Relaxed structures: Fm-3m CaF2(111) on R-3m Sb2Te3(0001)

4 cells of CaF2(111) on 3 of Sb2Te3(0001), with [1-10] along [10-10]; the film is strained by −3.4% and −3.4% in the plane and +3.6% along its normal. The learned potential PET-MAD placed the film on the substrate, for up to three pairs of terminations. DFT then relaxed up to 6 Å on each side of the interface, with the rest of the substrate held and the rest of the film rigid, and the same atoms of each slab alone.

The strained slab of Fm-3m CaF2(111) alone (24 Ca and 48 F atoms), relaxed in r2SCAN+rVV10:
72
Lattice="0 7.4168 0 -6.4231 -3.7084 0 0 0 32" pbc="T T F"
F -5.126 -0.419 7.041
F -1.915 1.435 7.041
F -5.126 3.289 7.042
F -1.915 5.144 7.041
Ca -4.056 -2.273 7.905
Ca -0.844 -0.419 7.905
Ca -4.056 1.435 7.905
Ca -0.844 3.289 7.904
F -6.197 -2.273 8.748
F -2.985 -0.419 8.749
F -6.197 1.435 8.748
F -2.985 3.289 8.748
F -4.057 -2.272 10.295
F -0.845 -0.418 10.295
F -4.057 1.436 10.295
F -0.845 3.29 10.295
Ca -6.198 -2.272 11.136
Ca -2.986 -0.418 11.137
Ca -6.198 1.436 11.136
Ca -2.986 3.291 11.137
F -5.127 -0.418 11.976
F -1.916 1.436 11.976
F -5.127 3.291 11.976
F -1.916 5.145 11.976
F -6.199 -2.271 13.539
F -2.988 -0.417 13.539
F -6.199 1.438 13.539
F -2.988 3.292 13.539
Ca -5.129 -0.417 14.378
Ca -1.917 1.437 14.378
Ca -5.129 3.292 14.378
Ca -1.917 5.146 14.378
F -4.058 -2.272 15.216
F -0.846 -0.417 15.216
F -4.058 1.437 15.216
F -0.846 3.291 15.216
F -5.129 -0.416 16.786
F -1.917 1.438 16.786
F -5.129 3.292 16.786
F -1.917 5.146 16.786
Ca -4.058 -2.271 17.625
Ca -0.846 -0.417 17.625
Ca -4.058 1.437 17.625
Ca -0.846 3.292 17.625
F -6.199 -2.272 18.464
F -2.987 -0.417 18.464
F -6.199 1.437 18.464
F -2.987 3.291 18.464
F -4.057 -2.271 20.032
F -0.846 -0.417 20.032
F -4.057 1.437 20.032
F -0.846 3.291 20.032
Ca -6.2 -2.271 20.878
Ca -2.988 -0.416 20.878
Ca -6.2 1.438 20.878
Ca -2.988 3.292 20.878
F -5.126 -0.416 21.715
F -1.915 1.438 21.715
F -5.126 3.292 21.715
F -1.915 5.147 21.715
F -6.198 -2.271 23.261
F -2.987 -0.417 23.261
F -6.198 1.437 23.261
F -2.987 3.292 23.261
Ca -5.127 -0.417 24.108
Ca -1.916 1.437 24.108
Ca -5.127 3.291 24.108
Ca -1.916 5.145 24.108
F -4.056 -2.269 24.982
F -0.845 -0.415 24.982
F -4.056 1.44 24.982
F -0.845 3.294 24.982
